Relaxed structures from a DFT study of an adlayer of Al(CH3) on Mo(321)

They can include metastable forms and reference structures, such as a clean host or a free molecule. Learned potentials proposed many of the starting structures, and made any amorphous part.

A slab (Al12C12H36Mo66), relaxed in rev-vdW-DF2 with the first 30 atoms held:
126
Lattice="9.9571 0 0 -1.9914 11.1768 0 0 0 27.5" pbc="T T F"
Mo 0 0 6
Mo 7.966 1.863 6
Mo 5.974 3.726 6
Mo 3.983 5.588 6
Mo 1.991 7.451 6
Mo 0 9.314 6
Mo 2.987 0.532 6.841
Mo 0.996 2.395 6.841
Mo 8.961 4.258 6.841
Mo 6.97 6.121 6.841
Mo 4.978 7.983 6.841
Mo 2.987 9.846 6.841
Mo 5.974 1.065 7.683
Mo 3.983 2.927 7.683
Mo 1.991 4.79 7.683
Mo 0 6.653 7.683
Mo 7.966 8.516 7.683
Mo 5.974 10.379 7.683
Mo 8.961 1.597 8.525
Mo 6.97 3.46 8.525
Mo 4.978 5.322 8.525
Mo 2.987 7.185 8.525
Mo 0.996 9.048 8.525
Mo -0.996 10.911 8.525
Mo 3.983 0.266 9.366
Mo 1.991 2.129 9.366
Mo 0 3.992 9.366
Mo 7.966 5.854 9.366
Mo 5.974 7.717 9.366
Mo 3.983 9.58 9.366
Mo 6.98 0.802 10.201
Mo 4.996 2.658 10.221
Mo 2.999 4.539 10.204
Mo 0.999 6.384 10.207
Mo -0.99 8.241 10.213
Mo 6.978 10.103 10.197
Mo 0.033 10.633 11.044
Mo 0.035 1.314 11.062
Mo 8.001 3.199 11.062
Mo 6.01 5.066 11.053
Mo 4.004 6.93 11.064
Mo 2.03 8.777 11.061
Mo 3.026 1.824 11.857
Mo 1.02 3.704 11.88
Mo -0.962 5.579 11.933
Mo 6.999 7.44 11.881
Mo 5.006 9.28 11.867
Mo 3.011 11.142 11.896
Mo 7.964 0.512 12.675
Mo 4.003 4.288 12.682
Mo 0.005 7.967 12.702
Mo 7.983 9.832 12.701
Mo 5.98 2.375 12.754
Mo 1.999 6.158 12.76
Mo 6.998 4.81 13.531
Mo 0.988 1.06 13.593
Mo 8.972 2.87 13.611
Mo 5.013 6.678 13.593
Mo 0.986 10.359 13.556
Mo 3.028 8.517 13.675
Mo 2.052 3.438 14.127
Mo 4.03 1.566 14.342
Mo 3.968 10.878 14.261
Mo 0.041 5.25 14.378
Mo 6.139 9.007 14.383
Mo 8.11 7.186 14.576
Al 5.141 3.861 15.018
Al 8.541 0.549 15.249
Al 3.01 5.914 15.247
Al 0.887 7.841 15.222
Al -1.039 9.873 15.196
Al 7.942 4.132 15.87
Al 0.37 2.733 15.976
Al 6.042 6.342 15.992
Al 1.979 10.542 16.012
Al 4.313 8.859 16.201
H 3.581 2.072 16.546
C 4.582 2.557 16.484
H 1.295 0.26 16.805
Al 7.322 8.716 16.85
H 5.338 1.894 16.905
Al -0.72 6.555 16.912
C 7.832 0.568 17.138
H 6.769 0.845 17.064
C 2.62 5.311 17.129
H 4.476 3.392 17.197
H 1.53 5.224 17.208
H 1.895 8.487 17.211
C -1.182 10.516 17.167
H 2.999 4.308 17.346
C 0.987 7.887 17.352
H 5.843 10.727 17.55
H 7.896 10.888 17.7
H 6.809 2.879 17.832
C 7.622 3.611 17.773
H 8.298 1.232 17.873
C 0.882 2.543 17.897
C 5.575 5.948 17.896
H 2.99 5.975 17.919
H -0.505 10.093 17.913
H 1.952 2.301 17.985
H 5.262 4.907 18.04
H 1.358 7.082 17.99
H 0.324 8.519 17.953
C 1.828 11.041 17.954
H 3.028 0.61 18.107
H 8.51 3.168 18.234
C 4.074 8.83 18.196
H 4.765 0.333 18.267
H 4.766 6.585 18.253
H 0.324 1.771 18.443
H 0.737 3.501 18.413
H 7.338 4.457 18.391
H 6.44 6.12 18.542
H 3.908 9.859 18.537
H 3.263 8.212 18.6
H 1.636 10.206 18.639
H 5.002 8.492 18.662
C -0.725 6.065 18.857
C 7.312 8.708 18.858
H -0.119 5.163 19.031
H 8.349 8.723 19.226
H 6.837 9.636 19.218
H 8.249 5.878 19.302
H 6.808 7.865 19.341
H -0.263 6.882 19.43

A slab (Al13C13H39Mo66), relaxed in rev-vdW-DF2 with the first 30 atoms held:
131
Lattice="9.9571 0 0 -1.9914 11.1768 0 0 0 27.5" pbc="T T F"
Mo 0 0 6
Mo 7.966 1.863 6
Mo 5.974 3.726 6
Mo 3.983 5.588 6
Mo 1.991 7.451 6
Mo 0 9.314 6
Mo 2.987 0.532 6.841
Mo 0.996 2.395 6.841
Mo 8.961 4.258 6.841
Mo 6.97 6.121 6.841
Mo 4.978 7.983 6.841
Mo 2.987 9.846 6.841
Mo 5.974 1.065 7.683
Mo 3.983 2.927 7.683
Mo 1.991 4.79 7.683
Mo 0 6.653 7.683
Mo 7.966 8.516 7.683
Mo 5.974 10.379 7.683
Mo 8.961 1.597 8.525
Mo 6.97 3.46 8.525
Mo 4.978 5.322 8.525
Mo 2.987 7.185 8.525
Mo 0.996 9.048 8.525
Mo -0.996 10.911 8.525
Mo 3.983 0.266 9.366
Mo 1.991 2.129 9.366
Mo 0 3.992 9.366
Mo 7.966 5.854 9.366
Mo 5.974 7.717 9.366
Mo 3.983 9.58 9.366
Mo 6.976 0.796 10.181
Mo 5 2.661 10.218
Mo 3.005 4.538 10.195
Mo 0.996 6.384 10.205
Mo -0.997 8.244 10.214
Mo 6.98 10.09 10.204
Mo 0.044 1.304 11.037
Mo 0.033 10.625 11.046
Mo 7.997 3.198 11.054
Mo 6.009 5.071 11.061
Mo 4.011 6.937 11.062
Mo 2.027 8.78 11.053
Mo 3.025 1.819 11.85
Mo 1.017 3.702 11.871
Mo -0.971 5.599 11.916
Mo 6.981 7.449 11.926
Mo 4.995 9.277 11.905
Mo 3.018 11.136 11.888
Mo 7.952 0.515 12.606
Mo 5.975 2.363 12.738
Mo 3.999 4.288 12.67
Mo 1.997 6.148 12.722
Mo 0.002 7.969 12.712
Mo 7.985 9.821 12.731
Mo 8.99 2.904 13.537
Mo 7.001 4.804 13.548
Mo 1.017 1.054 13.567
Mo 5.002 6.65 13.64
Mo 3.004 8.491 13.614
Mo 1.048 10.376 13.576
Mo 2.054 3.441 14.128
Mo 3.981 1.581 14.296
Mo 0.074 5.256 14.385
Mo 4.125 10.876 14.418
Mo 8.145 7.167 14.611
Mo 6.127 9.002 14.559
Al 8.807 0.402 14.995
Al 5.114 3.877 15.027
Al 2.917 5.83 15.238
Al 0.94 7.828 15.23
Al -0.96 9.857 15.209
H 6.143 1.427 15.334
H 7.693 1.986 15.722
Al 0.393 2.639 15.933
Al 8.01 4.211 15.884
C 7.045 1.13 16.027
Al 6.092 6.305 16.029
Al 3.987 8.319 16.028
Al 2.096 10.579 16.03
H 3.413 2.081 16.367
C 4.36 2.672 16.49
H 1.399 0.139 16.873
Al -0.527 6.422 16.912
Al 7.517 8.624 16.912
Al 5.302 10.428 16.867
H 6.713 1.397 17.034
H 5.061 2.084 17.083
H 3.999 3.482 17.134
H 2.308 4.19 17.1
C 2.648 5.231 17.146
H 1.21 9.03 17.238
C -1.13 10.43 17.247
C 0.86 8.004 17.382
H 1.815 5.765 17.609
C 7.735 3.442 17.735
H 7.916 10.867 17.677
H 3.504 5.292 17.827
C 0.812 2.393 17.873
H 8.31 2.519 17.866
H 6.676 3.198 17.881
C 5.842 5.753 17.941
H 1.861 2.095 18.015
H 5.445 4.735 18.02
H 1.629 7.52 17.98
C 1.896 11.081 17.979
H 3.144 0.703 18.096
H 0.013 8.206 18.054
C 3.861 8.272 18.053
H -0.527 10.051 18.077
H 4.847 0.313 18.325
H 0.188 1.653 18.39
H 0.683 3.351 18.388
H 3.442 7.306 18.359
H 8.025 4.11 18.545
H 6.807 5.758 18.454
H 5.173 6.412 18.495
H 4.847 8.348 18.522
H 3.233 9.06 18.482
H 1.621 10.287 18.685
C -0.431 5.846 18.845
C 5.407 10.995 18.785
C 7.451 8.459 18.914
H 8.382 0.265 19.004
H 6.666 0.62 18.976
H -0.034 4.834 18.977
H 6.699 7.767 19.308
H 8.424 8.118 19.3
H 8.556 5.88 19.358
H 0.24 6.525 19.393
H 7.276 9.447 19.354
H 5.23 10.205 19.523

A slab (Al13C13H39Mo66), relaxed in rev-vdW-DF2 with the first 30 atoms held:
131
Lattice="9.9571 0 0 -1.9914 11.1768 0 0 0 27.5" pbc="T T F"
Mo 0 0 6
Mo 7.966 1.863 6
Mo 5.974 3.726 6
Mo 3.983 5.588 6
Mo 1.991 7.451 6
Mo 0 9.314 6
Mo 2.987 0.532 6.841
Mo 0.996 2.395 6.841
Mo 8.961 4.258 6.841
Mo 6.97 6.121 6.841
Mo 4.978 7.983 6.841
Mo 2.987 9.846 6.841
Mo 5.974 1.065 7.683
Mo 3.983 2.927 7.683
Mo 1.991 4.79 7.683
Mo 0 6.653 7.683
Mo 7.966 8.516 7.683
Mo 5.974 10.379 7.683
Mo 8.961 1.597 8.525
Mo 6.97 3.46 8.525
Mo 4.978 5.322 8.525
Mo 2.987 7.185 8.525
Mo 0.996 9.048 8.525
Mo -0.996 10.911 8.525
Mo 3.983 0.266 9.366
Mo 1.991 2.129 9.366
Mo 0 3.992 9.366
Mo 7.966 5.854 9.366
Mo 5.974 7.717 9.366
Mo 3.983 9.58 9.366
Mo 6.985 0.8 10.202
Mo 4.996 2.649 10.214
Mo 2.992 4.529 10.194
Mo 0.997 6.383 10.214
Mo -0.992 8.241 10.213
Mo 6.976 10.107 10.198
Mo 6.016 5.069 11.036
Mo 0.03 10.634 11.033
Mo 0.035 1.323 11.074
Mo 8 3.201 11.063
Mo 4.002 6.929 11.053
Mo 2.028 8.774 11.059
Mo 3.003 1.838 11.871
Mo 1.003 3.713 11.863
Mo -0.963 5.572 11.927
Mo 6.996 7.439 11.878
Mo 5 9.282 11.865
Mo 3.005 11.145 11.895
Mo 3.99 4.279 12.609
Mo 7.966 0.523 12.685
Mo 5.991 2.384 12.734
Mo 1.999 6.119 12.728
Mo 0.001 7.959 12.702
Mo 7.969 9.833 12.689
Mo 7 4.817 13.523
Mo 0.971 10.352 13.526
Mo 1.025 1.061 13.586
Mo 9.003 2.882 13.632
Mo 4.98 6.669 13.578
Mo 3.006 8.502 13.676
Mo 2.15 3.426 14.314
Mo 3.959 10.854 14.254
Mo 4.056 1.584 14.36
Mo 0.094 5.272 14.445
Mo 6.119 8.992 14.383
Mo 8.113 7.185 14.563
Al 5.011 3.962 14.957
Al 0.875 7.829 15.239
Al -1.05 9.846 15.158
Al 8.489 0.56 15.273
Al 2.955 5.845 15.252
Al 7.963 4.209 15.864
Al 0.342 2.733 16.011
Al 6.025 6.389 15.962
Al 1.943 10.49 15.954
H 6.172 1.877 16.172
Al 4.298 8.885 16.213
C 5.191 2.351 16.256
H 1.27 0.289 16.67
Al 7.341 8.701 16.841
H 5.414 3.265 16.862
Al 2.726 3.71 16.904
Al -0.677 6.538 16.925
H 4.564 1.793 16.956
C -1.242 10.587 17.09
H 6.625 0.442 17.153
C 7.722 0.357 17.162
H 2.703 6.785 17.177
H 1.76 8.586 17.281
C 2.71 5.72 17.445
C 0.829 8.022 17.437
H 5.906 10.501 17.482
H 7.82 11.011 17.547
H 7.411 2.566 17.718
C 7.605 3.638 17.745
H 2.952 0.664 17.889
H 1.7 5.54 17.852
C 5.707 6.104 17.908
H 0.128 8.738 17.866
H -0.609 10.242 17.91
C 1.735 11.066 17.863
H 8.09 0.992 17.977
C 0.478 2.445 18.015
H 5.25 5.124 18.071
H 4.657 0.347 18.23
H 6.744 4.101 18.225
H 1.131 7.351 18.244
C 4.005 8.874 18.21
H 1.3 1.786 18.314
H 3.429 5.667 18.263
H 9.513 1.984 18.387
H 8.461 3.8 18.397
H 6.657 6.117 18.446
H 5.052 6.852 18.354
H 3.659 9.864 18.523
H 0.586 3.384 18.58
H 3.312 8.135 18.632
H 1.451 10.289 18.582
C 3.379 3.218 18.734
H 4.975 8.724 18.695
H 4.414 3.557 18.895
C -0.752 6.065 18.885
C 7.338 8.77 18.851
H 3.342 2.165 19.029
H 0.038 5.332 19.126
H 8.377 8.798 19.212
H 6.87 9.708 19.189
H 8.27 5.645 19.266
H 2.75 3.775 19.449
H 6.841 7.938 19.361
H -0.533 6.968 19.472

A slab (Al13C13H39Mo66), relaxed in rev-vdW-DF2 with the first 30 atoms held:
131
Lattice="9.9571 0 0 -1.9914 11.1768 0 0 0 27.5" pbc="T T F"
Mo 0 0 6
Mo 7.966 1.863 6
Mo 5.974 3.726 6
Mo 3.983 5.588 6
Mo 1.991 7.451 6
Mo 0 9.314 6
Mo 2.987 0.532 6.841
Mo 0.996 2.395 6.841
Mo 8.961 4.258 6.841
Mo 6.97 6.121 6.841
Mo 4.978 7.983 6.841
Mo 2.987 9.846 6.841
Mo 5.974 1.065 7.683
Mo 3.983 2.927 7.683
Mo 1.991 4.79 7.683
Mo 0 6.653 7.683
Mo 7.966 8.516 7.683
Mo 5.974 10.379 7.683
Mo 8.961 1.597 8.525
Mo 6.97 3.46 8.525
Mo 4.978 5.322 8.525
Mo 2.987 7.185 8.525
Mo 0.996 9.048 8.525
Mo -0.996 10.911 8.525
Mo 3.983 0.266 9.366
Mo 1.991 2.129 9.366
Mo 0 3.992 9.366
Mo 7.966 5.854 9.366
Mo 5.974 7.717 9.366
Mo 3.983 9.58 9.366
Mo 6.983 0.802 10.204
Mo 5 2.653 10.22
Mo 2.992 4.534 10.2
Mo 0.999 6.383 10.208
Mo -0.994 8.241 10.21
Mo 6.975 10.107 10.197
Mo 6.018 5.066 11.035
Mo 0.028 10.636 11.028
Mo 0.033 1.324 11.077
Mo 7.999 3.2 11.067
Mo 4.003 6.919 11.051
Mo 2.036 8.773 11.062
Mo 2.994 1.841 11.862
Mo 1.001 3.723 11.867
Mo -0.957 5.576 11.929
Mo 6.997 7.444 11.882
Mo 5.002 9.283 11.867
Mo 3.001 11.153 11.885
Mo 3.995 4.269 12.637
Mo 7.958 0.518 12.682
Mo -0.009 7.963 12.686
Mo 7.959 9.832 12.685
Mo 5.986 2.379 12.755
Mo 2.011 6.122 12.775
Mo 7.004 4.819 13.519
Mo 0.977 10.341 13.52
Mo 1.002 1.063 13.565
Mo 8.998 2.887 13.641
Mo 5.003 6.664 13.557
Mo 3.043 8.503 13.635
Mo 2.151 3.444 14.306
Mo 3.944 10.823 14.267
Mo 4.005 1.554 14.359
Mo 0.081 5.279 14.43
Mo 6.104 8.995 14.435
Mo 8.109 7.185 14.582
Al 5.037 4.003 15.002
Al -1.053 9.839 15.132
Al 0.888 7.851 15.169
Al 8.474 0.588 15.263
Al 2.965 5.873 15.329
H 5.279 1.302 15.833
Al 7.97 4.327 15.892
Al 0.358 2.823 16.044
Al 5.96 6.491 15.997
Al 1.915 10.495 15.974
C 5.185 2.393 16.294
H 6.256 2.637 16.289
Al 4.451 9.207 16.412
H 1.315 0.306 16.607
Al 3.098 3.177 16.748
Al -0.64 6.6 16.925
Al 7.357 8.767 16.871
H 6.596 0.429 17.024
C -1.211 10.619 17.042
C 7.667 0.669 17.123
H 1.992 8.565 17.171
C 2.858 5.911 17.334
C 0.996 8.101 17.255
H 4.988 2.161 17.35
H 7.853 11.071 17.475
H 7.708 1.628 17.642
H 1.867 5.541 17.642
H 0.338 8.837 17.721
C 7.597 3.909 17.827
H 3.595 5.25 17.79
H 3.048 6.872 17.816
H 6.077 11.086 17.807
H -0.597 10.284 17.882
C 1.755 11.106 17.876
H 2.941 0.666 17.963
C 0.458 2.395 18.014
H 6.623 3.442 18.009
C 5.732 6.233 17.964
H 1.224 7.35 18.011
H 4.674 0.416 18.203
H 5.463 5.195 18.181
H 1.338 1.807 18.298
H 8.366 3.271 18.261
H 9.549 1.82 18.362
H 7.609 4.817 18.42
H 4.967 6.875 18.402
C 4.131 9.165 18.4
H 6.671 6.432 18.481
H 0.496 3.328 18.594
H 1.544 10.313 18.604
C 3.369 3.199 18.737
H 4.06 10.205 18.744
H 3.231 8.648 18.759
C -0.577 6.217 18.909
H 4.989 8.722 18.913
C 7.424 8.883 18.879
H 4.351 3.643 18.975
H -0.049 5.269 19.097
H 3.354 2.202 19.197
H 2.608 3.809 19.242
H -1.484 8.829 19.209
H 7.046 9.868 19.201
H 8.408 6.139 19.412
H -0.025 7.011 19.433
H 6.87 8.119 19.433

A slab (Al13C13H39Mo66), relaxed in rev-vdW-DF2 with the first 30 atoms held:
131
Lattice="9.9571 0 0 -1.9914 11.1768 0 0 0 27.5" pbc="T T F"
Mo 0 0 6
Mo 7.966 1.863 6
Mo 5.974 3.726 6
Mo 3.983 5.588 6
Mo 1.991 7.451 6
Mo 0 9.314 6
Mo 2.987 0.532 6.841
Mo 0.996 2.395 6.841
Mo 8.961 4.258 6.841
Mo 6.97 6.121 6.841
Mo 4.978 7.983 6.841
Mo 2.987 9.846 6.841
Mo 5.974 1.065 7.683
Mo 3.983 2.927 7.683
Mo 1.991 4.79 7.683
Mo 0 6.653 7.683
Mo 7.966 8.516 7.683
Mo 5.974 10.379 7.683
Mo 8.961 1.597 8.525
Mo 6.97 3.46 8.525
Mo 4.978 5.322 8.525
Mo 2.987 7.185 8.525
Mo 0.996 9.048 8.525
Mo -0.996 10.911 8.525
Mo 3.983 0.266 9.366
Mo 1.991 2.129 9.366
Mo 0 3.992 9.366
Mo 7.966 5.854 9.366
Mo 5.974 7.717 9.366
Mo 3.983 9.58 9.366
Mo 6.982 0.803 10.201
Mo 4.997 2.651 10.224
Mo 2.993 4.527 10.194
Mo 1 6.38 10.21
Mo -0.991 8.239 10.203
Mo 6.975 10.105 10.19
Mo 6.012 5.062 11.045
Mo 0.03 10.638 11.023
Mo 0.037 1.326 11.066
Mo 7.996 3.198 11.065
Mo 4.009 6.92 11.06
Mo 2.03 8.777 11.054
Mo 3.004 1.843 11.884
Mo 1.005 3.718 11.867
Mo -0.964 5.575 11.924
Mo 7 7.434 11.879
Mo 4.996 9.28 11.874
Mo 3.01 11.144 11.905
Mo 3.99 4.266 12.649
Mo 7.948 0.509 12.656
Mo 2.007 6.114 12.716
Mo 0.005 7.96 12.677
Mo 7.968 9.83 12.666
Mo 5.978 2.366 12.764
Mo 6.99 4.815 13.52
Mo 0.979 10.364 13.518
Mo 0.999 1.058 13.571
Mo 8.996 2.882 13.611
Mo 4.999 6.661 13.61
Mo 3.032 8.504 13.643
Mo 2.121 3.436 14.327
Mo 3.936 10.817 14.324
Mo 3.998 1.523 14.355
Mo 6.137 8.988 14.377
Mo 0.098 5.267 14.469
Mo 8.125 7.2 14.563
Al 5.017 3.951 15.011
Al -1.073 9.863 15.123
Al 8.459 0.619 15.195
Al 2.943 5.86 15.235
Al 0.873 7.855 15.16
Al 7.917 4.063 15.818
Al 0.335 2.686 16.013
Al 6.079 6.361 15.999
Al 1.807 10.22 16.051
Al 4.348 8.806 16.207
H 4.658 1.506 16.331
H 6.212 2.278 16.428
C 5.147 2.513 16.402
H 6.383 0.16 16.707
H 1.254 0.261 16.654
Al 7.371 8.704 16.841
C 7.441 0.424 16.938
Al 2.688 3.792 16.918
Al -0.874 6.294 16.85
C -1.314 10.591 17.066
H 2.867 6.886 17.165
C 1.068 8.456 17.188
H 1.09 7.373 17.348
H 4.862 2.806 17.422
C 2.765 5.826 17.436
H 7.718 11.058 17.413
H 5.825 10.731 17.492
H 3.01 0.96 17.615
H 7.375 1.259 17.645
H 0.15 8.811 17.656
C 3.666 0.094 17.772
C 7.6 3.781 17.79
H 1.901 8.75 17.834
H 1.761 5.738 17.884
C 0.304 2.301 18.002
H 7.985 2.787 18.012
H 6.539 3.787 18.036
C 5.777 6.107 17.965
H -0.765 10.288 17.962
H 4.628 0.488 18.128
H 5.288 5.144 18.139
H 3.5 5.711 18.233
C 4.055 8.915 18.21
H 9.406 1.673 18.284
H 1.201 1.766 18.334
H 5.157 6.888 18.407
H 8.103 4.443 18.496
H 6.721 6.082 18.515
H 3.532 9.846 18.463
H 0.228 3.225 18.593
H 1.238 10.676 18.589
H 3.526 8.087 18.701
H 5.041 8.983 18.682
C 3.088 3.345 18.837
C -0.476 6.208 18.825
C 7.369 8.773 18.851
H 3.112 2.289 19.126
H 4.054 3.789 19.134
H 0.04 5.269 19.083
H 0.143 7.038 19.189
H -1.549 8.692 19.206
H 7.007 9.761 19.181
H 8.551 6.227 19.412
H 6.786 8.007 19.372
H 2.32 3.841 19.455

A slab (Al14C14H42Mo66), relaxed in rev-vdW-DF2 with the first 30 atoms held:
136
Lattice="9.9571 0 0 -1.9914 11.1768 0 0 0 27.5" pbc="T T F"
Mo 0 0 6
Mo 7.966 1.863 6
Mo 5.974 3.726 6
Mo 3.983 5.588 6
Mo 1.991 7.451 6
Mo 0 9.314 6
Mo 2.987 0.532 6.841
Mo 0.996 2.395 6.841
Mo 8.961 4.258 6.841
Mo 6.97 6.121 6.841
Mo 4.978 7.983 6.841
Mo 2.987 9.846 6.841
Mo 5.974 1.065 7.683
Mo 3.983 2.927 7.683
Mo 1.991 4.79 7.683
Mo 0 6.653 7.683
Mo 7.966 8.516 7.683
Mo 5.974 10.379 7.683
Mo 8.961 1.597 8.525
Mo 6.97 3.46 8.525
Mo 4.978 5.322 8.525
Mo 2.987 7.185 8.525
Mo 0.996 9.048 8.525
Mo -0.996 10.911 8.525
Mo 3.983 0.266 9.366
Mo 1.991 2.129 9.366
Mo 0 3.992 9.366
Mo 7.966 5.854 9.366
Mo 5.974 7.717 9.366
Mo 3.983 9.58 9.366
Mo 6.977 0.802 10.186
Mo 5.002 2.66 10.215
Mo 3.001 4.529 10.193
Mo 0.997 6.383 10.209
Mo -1 8.239 10.214
Mo 6.978 10.093 10.201
Mo 0.044 1.315 11.043
Mo 2.028 8.772 11.041
Mo 0.031 10.625 11.032
Mo 7.985 3.202 11.062
Mo 6.013 5.074 11.059
Mo 4.016 6.929 11.059
Mo 3.025 1.83 11.875
Mo 0.994 3.71 11.853
Mo -0.976 5.595 11.915
Mo 6.982 7.443 11.932
Mo 4.991 9.271 11.901
Mo 3.026 11.137 11.866
Mo 7.952 0.523 12.599
Mo 4.005 4.279 12.652
Mo 1.999 6.116 12.688
Mo 0.005 7.965 12.715
Mo 7.973 9.82 12.715
Mo 5.989 2.385 12.766
Mo 1.007 1.057 13.549
Mo 1.037 10.353 13.532
Mo 9.013 2.927 13.557
Mo 7.003 4.809 13.572
Mo 3.003 8.487 13.601
Mo 4.984 6.647 13.654
Mo 3.95 1.55 14.23
Mo 2.133 3.424 14.262
Mo 0.134 5.279 14.446
Mo 4.12 10.88 14.401
Mo 8.153 7.17 14.605
Mo 6.118 9.009 14.56
Al 8.805 0.404 14.98
Al 4.989 3.977 15.068
Al -0.959 9.815 15.149
Al 2.876 5.783 15.222
Al 0.955 7.832 15.244
H 6.155 1.431 15.325
H 7.699 2.014 15.761
Al 8.076 4.305 15.897
C 7.064 1.132 16.024
Al 0.427 2.629 15.959
Al 6.091 6.395 16.042
Al 3.963 8.42 16.017
Al 2.05 10.592 15.962
H 1.386 0.125 16.704
H 6.01 3.11 16.672
Al -0.475 6.449 16.94
Al 7.537 8.658 16.916
Al 5.34 10.452 16.889
H 6.697 1.353 17.03
H 4.717 1.988 16.969
C 4.952 3.061 16.961
Al 2.911 3.573 16.957
H 2.742 6.612 17.06
C -1.118 10.432 17.144
H 1.29 9.032 17.285
C 2.781 5.566 17.404
C 0.831 8.054 17.448
H 7.936 10.882 17.572
H 3.076 0.854 17.846
C 7.771 3.717 17.804
C 3.795 0.025 17.86
C 0.248 2.107 17.876
H 7.622 2.639 17.893
H 1.788 5.424 17.853
H 5.012 3.394 18.003
C 5.851 6.128 18.011
H -0.492 10.117 17.981
H 9.273 1.567 18.059
H 1.514 7.532 18.117
H -0.036 8.337 18.061
C 3.79 8.543 18.055
H 4.742 0.427 18.249
H 1.078 1.483 18.212
H 5.4 5.156 18.218
H 3.532 5.602 18.198
H 6.947 4.204 18.314
H 8.662 3.933 18.381
H 3.195 9.393 18.402
H 0.235 2.99 18.518
H 6.821 6.158 18.513
H 5.219 6.878 18.481
H 3.357 7.649 18.515
H 4.777 8.646 18.512
H 1.438 10.482 18.606
C 5.406 11.044 18.812
C -0.397 5.912 18.899
C 7.467 8.608 18.935
H 6.619 0.632 18.98
C 2.795 3.196 18.958
H 8.351 0.351 19.068
H 0.185 4.992 19.057
H 2.848 2.156 19.302
H 8.257 7.955 19.331
H 7.65 9.615 19.331
H 1.905 3.645 19.421
H 3.664 3.72 19.398
H 8.581 5.738 19.362
H 6.53 8.242 19.367
H 0.106 6.7 19.479
H 5.246 10.255 19.554

A slab (Al14C14H42Mo66), relaxed in rev-vdW-DF2 with the first 30 atoms held:
136
Lattice="9.9571 0 0 -1.9914 11.1768 0 0 0 27.5" pbc="T T F"
Mo 0 0 6
Mo 7.966 1.863 6
Mo 5.974 3.726 6
Mo 3.983 5.588 6
Mo 1.991 7.451 6
Mo 0 9.314 6
Mo 2.987 0.532 6.841
Mo 0.996 2.395 6.841
Mo 8.961 4.258 6.841
Mo 6.97 6.121 6.841
Mo 4.978 7.983 6.841
Mo 2.987 9.846 6.841
Mo 5.974 1.065 7.683
Mo 3.983 2.927 7.683
Mo 1.991 4.79 7.683
Mo 0 6.653 7.683
Mo 7.966 8.516 7.683
Mo 5.974 10.379 7.683
Mo 8.961 1.597 8.525
Mo 6.97 3.46 8.525
Mo 4.978 5.322 8.525
Mo 2.987 7.185 8.525
Mo 0.996 9.048 8.525
Mo -0.996 10.911 8.525
Mo 3.983 0.266 9.366
Mo 1.991 2.129 9.366
Mo 0 3.992 9.366
Mo 7.966 5.854 9.366
Mo 5.974 7.717 9.366
Mo 3.983 9.58 9.366
Mo 6.978 0.801 10.202
Mo 4.996 2.654 10.226
Mo 2.994 4.516 10.2
Mo 1.007 6.372 10.198
Mo -0.994 8.246 10.196
Mo 6.975 10.114 10.197
Mo 6.009 5.065 11.042
Mo 2.024 8.781 11.047
Mo 0.026 10.643 11.042
Mo 0.032 1.327 11.076
Mo 7.998 3.193 11.067
Mo 4.009 6.921 11.052
Mo 2.983 1.847 11.901
Mo 0.999 3.713 11.908
Mo -0.964 5.566 11.876
Mo 6.983 7.445 11.867
Mo 4.997 9.278 11.861
Mo 2.994 11.153 11.894
Mo 0.007 7.952 12.643
Mo 7.949 0.523 12.654
Mo 6.002 2.407 12.739
Mo 3.999 4.267 12.664
Mo 2.003 6.1 12.688
Mo 7.959 9.827 12.69
Mo 7.047 4.817 13.542
Mo 0.999 1.04 13.607
Mo 9.002 2.911 13.643
Mo 5.027 6.665 13.594
Mo 3.006 8.497 13.629
Mo 0.919 10.345 13.57
Mo 3.947 10.832 14.243
Mo 3.999 1.548 14.386
Mo 8.127 7.174 14.398
Mo 6.105 9.026 14.437
Mo 2.147 3.486 14.458
Mo 0.144 5.305 14.492
Al 5.008 4.081 15.038
Al 8.606 0.449 15.146
Al 0.839 7.902 15.14
Al 2.955 5.991 15.19
Al -1.245 9.742 15.276
H 5.497 1.353 15.684
Al 8.131 4.355 15.944
Al 0.431 2.4 16.023
H 6.456 2.741 15.975
Al 6.219 6.645 16.045
Al 1.893 10.629 16.011
Al 4.137 8.771 16.09
C 5.423 2.424 16.202
H 7.595 1.531 16.703
Al 3.283 2.737 16.737
Al 1.249 4.961 16.915
Al -0.892 6.949 16.86
H 1.935 8.189 16.926
H 4.011 6.359 16.961
Al 6.612 9.787 17.125
H -0.311 10.696 17.065
H 6.706 0.13 17.194
C 7.728 0.543 17.169
C 0.898 8.017 17.244
H 5.43 2.19 17.272
C 3.052 5.954 17.319
C -1.26 10.212 17.335
H 0.58 8.93 17.733
C 7.837 3.762 17.841
H 3.401 5.054 17.833
H 5.436 4.997 17.897
C 5.897 5.991 17.918
H -1.754 11.037 17.851
C 0.549 1.996 17.997
H 1.044 7.275 18.032
C 1.825 11.001 17.988
H 8.422 2.872 18.062
H 6.792 3.549 18.089
H 2.761 6.66 18.094
C 3.848 8.812 18.087
H -1.041 9.456 18.091
H 8.019 0.805 18.193
H 1.452 1.412 18.211
H 4.77 0.301 18.262
H 3.023 0.526 18.268
H 9.668 1.442 18.43
H 6.843 5.885 18.437
H 8.185 4.532 18.535
H 5.264 6.629 18.541
H 2.852 8.575 18.46
H 4.069 9.82 18.451
H 0.631 2.909 18.582
H 4.544 8.141 18.589
C 3.665 2.877 18.724
H 1.712 10.138 18.651
C 8.638 7.131 18.823
C 0.973 4.977 18.93
H 4.49 2.199 18.987
H 3.996 3.875 19.048
H 7.688 7.641 18.983
C 6.478 9.588 19.149
H 0.033 4.566 19.313
H 1.062 5.998 19.332
H -0.538 7.729 19.318
H 2.818 2.598 19.363
H 1.799 4.411 19.382
H 8.586 6.184 19.372
H 5.733 10.312 19.513
H 6.189 8.62 19.572
H 7.444 9.862 19.6
